Relaxed structures: Cu3Au(111) on Al2O3(11−20) (corundum structure)

The metal film is strained to fit the substrate, and the learned potential PET-MAD placed it. DFT then relaxed the substrate's upper half and the film's two nearest planes, with the rest of the film rigid.

The substrate's slab alone (32 Al and 48 O atoms), relaxed in r2SCAN+rVV10:
80
Lattice="0.5206 5.094 0 -13.9717 0 0 0 0 28.3641" pbc="T T F"
O -8.213 5.091 5.5
O -1.228 5.091 5.5
O -10.989 1.808 5.753
O -4.003 1.808 5.753
O -12.941 3.285 5.753
O -5.955 3.285 5.753
Al -9.378 1.327 6.387
Al -2.392 1.327 6.387
Al -7.568 3.762 6.388
Al -0.582 3.762 6.388
Al -12.727 1.606 6.475
Al -5.741 1.606 6.475
Al -11.204 3.486 6.476
Al -4.218 3.486 6.476
O -7.503 1.777 7.043
O -0.517 1.777 7.043
O -9.443 3.316 7.046
O -2.457 3.316 7.046
O -12.226 0 7.277
O -5.24 0 7.277
O -11.966 2.546 7.971
O -4.98 2.546 7.971
O -9.729 0.761 8.097
O -2.744 0.761 8.097
O -7.215 4.333 8.097
O -0.229 4.333 8.097
Al -11.392 1.021 8.821
Al -4.406 1.021 8.821
Al -7.925 1.064 8.76
Al -0.939 1.064 8.76
Al -9.02 4.03 8.76
Al -2.034 4.03 8.76
Al -12.539 4.073 8.82
Al -5.553 4.073 8.82
O -13.216 0.78 9.521
O -6.23 0.78 9.521
O -10.714 4.314 9.521
O -3.728 4.314 9.521
O -8.472 2.547 9.713
O -1.486 2.547 9.713
O -8.732 0 10.282
O -1.747 0 10.282
O -10.975 1.76 10.479
O -3.99 1.76 10.479
O -12.955 3.334 10.479
O -5.969 3.334 10.479
Al -12.799 1.524 11.158
Al -9.279 1.482 11.224
Al -5.813 1.524 11.158
Al -2.293 1.482 11.224
Al -11.131 3.57 11.157
Al -7.666 3.611 11.224
Al -4.145 3.57 11.157
Al -0.68 3.611 11.224
O -7.477 1.785 11.88
O -0.491 1.785 11.88
O -9.468 3.308 11.88
O -2.482 3.308 11.88
O -12.226 0 12.009
O -5.24 0 12.009
O -11.965 2.546 12.713
O -4.979 2.546 12.713
O -9.702 0.769 12.938
O -2.716 0.769 12.938
O -7.243 4.324 12.94
O -0.257 4.324 12.94
Al -11.463 0.94 13.507
Al -4.478 0.94 13.507
Al -12.466 4.152 13.507
Al -5.481 4.152 13.507
Al -7.828 1.214 13.594
Al -0.842 1.214 13.594
Al -9.116 3.877 13.595
Al -2.13 3.877 13.595
O -13.203 0.734 14.23
O -6.217 0.734 14.23
O -10.727 4.358 14.23
O -3.741 4.358 14.23
O -8.472 2.545 14.48
O -1.486 2.545 14.48

The strained film alone (12 Au and 36 Cu atoms), relaxed in r2SCAN+rVV10:
48
Lattice="0.5206 5.094 0 -13.9717 0 0 0 0 28.3641" pbc="T T F"
Au -11.182 1.159 16.688
Au -6.351 2.857 16.688
Au -1.52 4.555 16.688
Cu -6.535 0.298 16.771
Cu -13.627 0.381 16.773
Cu -4.192 1.161 16.773
Cu -1.705 1.996 16.771
Cu -8.797 2.079 16.773
Cu -13.333 2.859 16.773
Cu -10.846 3.694 16.771
Cu -3.966 3.777 16.773
Cu -8.502 4.557 16.773
Au -8.059 0.689 18.878
Cu -1.09 0.67 18.879
Cu -12.636 1.535 18.872
Cu -5.646 1.533 18.873
Cu -10.23 2.368 18.879
Au -3.228 2.387 18.878
Cu -7.805 3.233 18.872
Cu -0.815 3.231 18.873
Au -12.369 4.085 18.878
Cu -5.4 4.066 18.879
Cu -9.956 4.929 18.873
Cu -2.975 4.931 18.872
Cu -11.958 0.181 21.013
Au -4.972 0.181 21.013
Cu -9.543 1.03 21.013
Cu -2.557 1.03 21.013
Cu -7.127 1.879 21.013
Au -0.141 1.879 21.013
Cu -11.698 2.728 21.013
Cu -4.712 2.728 21.013
Au -9.282 3.577 21.013
Cu -2.296 3.577 21.013
Cu -6.867 4.426 21.013
Cu 0.119 4.426 21.013
Cu -13.482 0.464 23.158
Cu -6.496 0.464 23.158
Au -11.066 1.313 23.158
Cu -4.08 1.313 23.158
Cu -8.651 2.162 23.158
Cu -1.665 2.162 23.158
Cu -13.221 3.011 23.158
Au -6.235 3.011 23.158
Cu -10.806 3.86 23.158
Cu -3.82 3.86 23.158
Cu -8.39 4.709 23.158
Au -1.405 4.709 23.158
